Relaxed surfaces of SmCo2B2 (I4/mmm)

Miller indices refer to the conventional cell with roughly a = 3.6 Å, c = 9.6 Å. A slab's termination, or an adsorbate's site, needn't be the most stable one. Unless it was free, the lattice is the bulk crystal's, which may come from another functional.

A (001) slab (8 B, 8 Co and 4 Sm atoms), relaxed in RPBE:
20
Lattice="5.081 0 0 0 5.081 0 0 0 25.2924" pbc="T T F"
Sm 0 0 8.054
B 2.54 0 9.317
B 0 2.54 9.317
Co 1.291 1.291 10.189
Co 3.79 1.291 10.189
Co 1.291 3.79 10.189
Co 3.79 3.79 10.189
B 0 0 11.048
B 2.54 2.54 11.148
Sm 2.54 0 12.646
Sm 0 2.54 12.646
B 0 0 14.144
B 2.54 2.54 14.244
Co 1.249 1.249 15.104
Co 3.832 1.249 15.104
Co 1.249 3.832 15.104
Co 3.832 3.832 15.104
B 2.54 0 15.976
B 0 2.54 15.976
Sm 2.54 2.54 17.239

A (001) slab with N added as an adsorbate (8 B, 8 Co, 1 N and 4 Sm atoms), relaxed in RPBE with the first 11 atoms held:
21
Lattice="5.081 0 0 0 5.081 0 0 0 25.2924" pbc="T T F"
Sm 0 0 6.804
B 2.54 0 8.067
B 0 2.54 8.067
Co 1.291 1.291 8.939
Co 3.79 1.291 8.939
Co 1.291 3.79 8.939
Co 3.79 3.79 8.939
B 0 0 9.798
B 2.54 2.54 9.898
Sm 2.54 0 11.396
Sm 0 2.54 11.396
B 0 0 12.903
B 2.54 2.54 13.026
Co 1.263 1.247 13.813
Co 3.818 1.247 13.813
Co 1.263 3.833 13.813
Co 3.818 3.833 13.813
B 0 2.54 14.536
B 2.54 0 14.993
Sm 2.54 2.54 16.12
N 2.541 0 16.38
